Relaxed structures: Os(0001) on C-ended MoC(0001) (tungsten carbide structure)

The metal film is strained to fit the substrate, and the learned potential PET-MAD placed it. DFT then relaxed the substrate's upper half and the film's two nearest planes, with the rest of the film rigid.

The interface (36 C, 36 Mo and 52 Os atoms), relaxed in r2SCAN+rVV10:
124
Lattice="-8.7179 -5.0333 0 0 -10.0666 0 0 0 25.9874" pbc="T T F"
Mo -7.265 -12.583 5.5
Mo -5.812 -10.066 5.5
Mo -2.906 -10.066 5.5
Mo -7.265 -7.55 5.5
Mo -4.359 -7.55 5.5
Mo -1.453 -7.55 5.5
Mo -5.812 -5.033 5.5
Mo -2.906 -5.033 5.5
Mo 0 -5.033 5.5
Mo -4.359 -2.516 5.5
Mo -1.453 -2.516 5.5
Mo 0 0 5.5
C -7.265 -10.905 6.826
C -4.359 -10.905 6.826
C -5.812 -8.389 6.826
C -2.906 -8.389 6.826
C 0 -8.389 6.826
C -7.265 -5.872 6.826
C -4.359 -5.872 6.826
C -1.453 -5.872 6.826
C -5.812 -3.356 6.826
C -2.906 -3.356 6.826
C 0 -3.356 6.826
C -1.453 -0.839 6.826
Mo -7.265 -12.583 8.279
Mo -5.812 -10.067 8.279
Mo -2.906 -10.067 8.279
Mo -7.265 -7.55 8.279
Mo -4.359 -7.55 8.279
Mo -1.453 -7.55 8.279
Mo -5.812 -5.033 8.279
Mo -2.906 -5.033 8.279
Mo 0 -5.033 8.279
Mo -4.359 -2.517 8.279
Mo -1.453 -2.517 8.279
Mo 0 0 8.279
C -8.714 -13.419 9.649
C -1.457 -10.903 9.649
C -7.264 -5.876 9.649
C -5.804 -13.399 9.652
C -7.258 -10.88 9.675
C -4.384 -10.912 9.675
C -8.702 -8.406 9.652
C -5.793 -8.407 9.676
C -2.929 -8.393 9.652
C -4.358 -5.859 9.664
C -1.464 -5.878 9.664
C -2.895 -3.362 9.664
Mo -7.264 -12.535 11.094
Mo -2.947 -10.09 11.094
Mo -7.223 -7.573 11.094
Mo -1.506 -7.581 11.094
Mo -4.372 -7.512 11.112
Mo -0.026 -5.063 11.112
Mo -5.812 -4.971 11.094
Mo -2.906 -5.033 11.105
Mo -4.319 -2.524 11.112
Mo -1.399 -2.547 11.094
Mo 0 0 11.13
Mo -5.812 -10.066 11.176
C -0.018 -8.341 12.245
C -7.213 -5.878 12.245
C -1.485 -0.879 12.245
C -5.844 -13.32 12.349
C -2.977 -8.467 12.349
C -8.614 -8.41 12.349
C -1.575 -5.981 12.499
C -4.392 -5.712 12.499
C -2.75 -3.407 12.5
C -4.411 -11.066 12.574
C -7.378 -10.779 12.576
C -5.646 -8.354 12.575
Os -6.243 -11.776 13.855
Os -4.118 -9.585 13.854
Os -7.077 -8.841 13.855
Os -2.907 -5.034 13.889
Os -2.158 -7.671 13.983
Os -4.902 -6.971 14.027
Os -0.231 -5.793 14.028
Os -5.566 -4.364 13.983
Os -0.999 -3.066 13.982
Os -3.588 -2.337 14.027
Os -8.299 -13.561 14.116
Os -1.544 -10.473 14.116
Os -7.596 -6.167 14.115
Os -4.732 -11.193 16.143
Os -7.329 -10.44 16.143
Os -5.378 -8.568 16.142
Os -6.667 -13.151 16.158
Os -2.716 -9.265 16.158
Os -8.056 -7.785 16.157
Os -0.647 -7.335 16.168
Os -3.34 -6.572 16.152
Os -6.03 -5.841 16.168
Os -1.359 -4.64 16.152
Os -4.023 -3.89 16.152
Os -2.045 -1.925 16.167
Os -0.001 -0.001 16.193
Os -8.272 -13.552 18.262
Os -6.26 -11.616 18.262
Os -1.566 -10.454 18.262
Os -4.249 -9.68 18.262
Os -6.931 -8.906 18.262
Os -2.237 -7.744 18.262
Os -4.919 -6.97 18.262
Os -7.601 -6.196 18.262
Os -0.225 -5.808 18.262
Os -2.907 -5.034 18.262
Os -5.59 -4.26 18.262
Os -0.896 -3.098 18.262
Os -3.578 -2.324 18.262
Os -6.707 -13.165 20.418
Os -4.696 -11.229 20.418
Os -7.378 -10.454 20.418
Os -2.684 -9.293 20.418
Os -5.366 -8.519 20.418
Os -8.049 -7.744 20.418
Os -0.672 -7.357 20.418
Os -3.354 -6.583 20.418
Os -6.037 -5.808 20.418
Os -1.343 -4.647 20.418
Os -4.025 -3.872 20.418
Os -2.013 -1.937 20.418
Os -0.001 -0.001 20.418

The substrate's slab alone (36 C and 36 Mo atoms), relaxed in r2SCAN+rVV10:
72
Lattice="-8.7179 -5.0333 0 0 -10.0666 0 0 0 25.9874" pbc="T T F"
Mo -7.265 -12.583 5.5
Mo -5.812 -10.066 5.5
Mo -2.906 -10.066 5.5
Mo -7.265 -7.55 5.5
Mo -4.359 -7.55 5.5
Mo -1.453 -7.55 5.5
Mo -5.812 -5.033 5.5
Mo -2.906 -5.033 5.5
Mo 0 -5.033 5.5
Mo -4.359 -2.516 5.5
Mo -1.453 -2.516 5.5
Mo 0 0 5.5
C -7.265 -10.905 6.826
C -4.359 -10.905 6.826
C -5.812 -8.389 6.826
C -2.906 -8.389 6.826
C 0 -8.389 6.826
C -7.265 -5.872 6.826
C -4.359 -5.872 6.826
C -1.453 -5.872 6.826
C -5.812 -3.356 6.826
C -2.906 -3.356 6.826
C 0 -3.356 6.826
C -1.453 -0.839 6.826
Mo -7.265 -12.583 8.279
Mo -5.812 -10.067 8.279
Mo -2.906 -10.067 8.279
Mo -7.265 -7.55 8.279
Mo -4.359 -7.55 8.279
Mo -1.453 -7.55 8.279
Mo -5.812 -5.033 8.279
Mo -2.906 -5.033 8.279
Mo 0 -5.033 8.279
Mo -4.359 -2.517 8.279
Mo -1.453 -2.517 8.279
Mo 0 0 8.279
C -7.264 -10.905 9.636
C -4.358 -10.905 9.636
C -5.811 -8.389 9.636
C -2.905 -8.389 9.636
C 0.001 -8.389 9.636
C -7.264 -5.872 9.636
C -4.358 -5.872 9.636
C -1.452 -5.872 9.636
C -5.811 -3.356 9.636
C -2.905 -3.356 9.636
C 0.001 -3.356 9.636
C -1.452 -0.839 9.636
Mo -7.264 -12.583 11.151
Mo -5.811 -10.066 11.151
Mo -2.905 -10.066 11.151
Mo -7.264 -7.55 11.151
Mo -4.358 -7.55 11.151
Mo -1.452 -7.55 11.151
Mo -5.811 -5.033 11.151
Mo -2.905 -5.033 11.151
Mo 0.001 -5.033 11.151
Mo -4.358 -2.516 11.151
Mo -1.452 -2.516 11.151
Mo 0.001 0 11.151
C -7.264 -10.905 12.231
C -4.358 -10.905 12.231
C -5.811 -8.388 12.231
C -2.905 -8.388 12.231
C 0.001 -8.388 12.231
C -7.264 -5.872 12.231
C -4.358 -5.872 12.231
C -1.452 -5.872 12.231
C -5.811 -3.355 12.231
C -2.905 -3.355 12.231
C 0.001 -3.355 12.231
C -1.452 -0.839 12.231

The strained film alone (52 Os atoms), relaxed in r2SCAN+rVV10:
52
Lattice="-8.7179 -5.0333 0 0 -10.0666 0 0 0 25.9874" pbc="T T F"
Os -8.592 -13.558 14.688
Os -6.58 -11.622 14.688
Os -1.886 -10.461 14.688
Os -4.569 -9.686 14.688
Os -7.251 -8.912 14.688
Os -2.557 -7.75 14.688
Os -5.239 -6.976 14.688
Os -7.921 -6.202 14.688
Os -0.545 -5.815 14.688
Os -3.227 -5.04 14.688
Os -5.91 -4.266 14.688
Os -1.216 -3.104 14.688
Os -3.898 -2.33 14.688
Os -7.027 -13.171 16.74
Os -5.016 -11.235 16.74
Os -7.698 -10.461 16.74
Os -0.321 -10.074 16.74
Os -3.004 -9.299 16.74
Os -5.686 -8.525 16.74
Os -8.369 -7.751 16.74
Os -0.992 -7.364 16.74
Os -3.674 -6.589 16.74
Os -6.357 -5.815 16.74
Os -1.663 -4.653 16.74
Os -4.345 -3.879 16.74
Os -2.333 -1.943 16.74
Os -8.592 -13.559 18.86
Os -6.581 -11.623 18.86
Os -1.886 -10.461 18.86
Os -4.569 -9.687 18.86
Os -7.251 -8.913 18.86
Os -2.557 -7.751 18.86
Os -5.239 -6.977 18.86
Os -7.922 -6.202 18.86
Os -0.545 -5.815 18.86
Os -3.228 -5.041 18.86
Os -5.91 -4.267 18.86
Os -1.216 -3.105 18.86
Os -3.898 -2.331 18.86
Os -7.028 -13.172 21.015
Os -5.016 -11.236 21.015
Os -7.698 -10.461 21.015
Os -0.322 -10.074 21.015
Os -3.004 -9.3 21.015
Os -5.687 -8.525 21.015
Os -8.369 -7.751 21.015
Os -0.992 -7.364 21.015
Os -3.675 -6.59 21.015
Os -6.357 -5.815 21.015
Os -1.663 -4.654 21.015
Os -4.345 -3.879 21.015
Os -2.334 -1.943 21.015
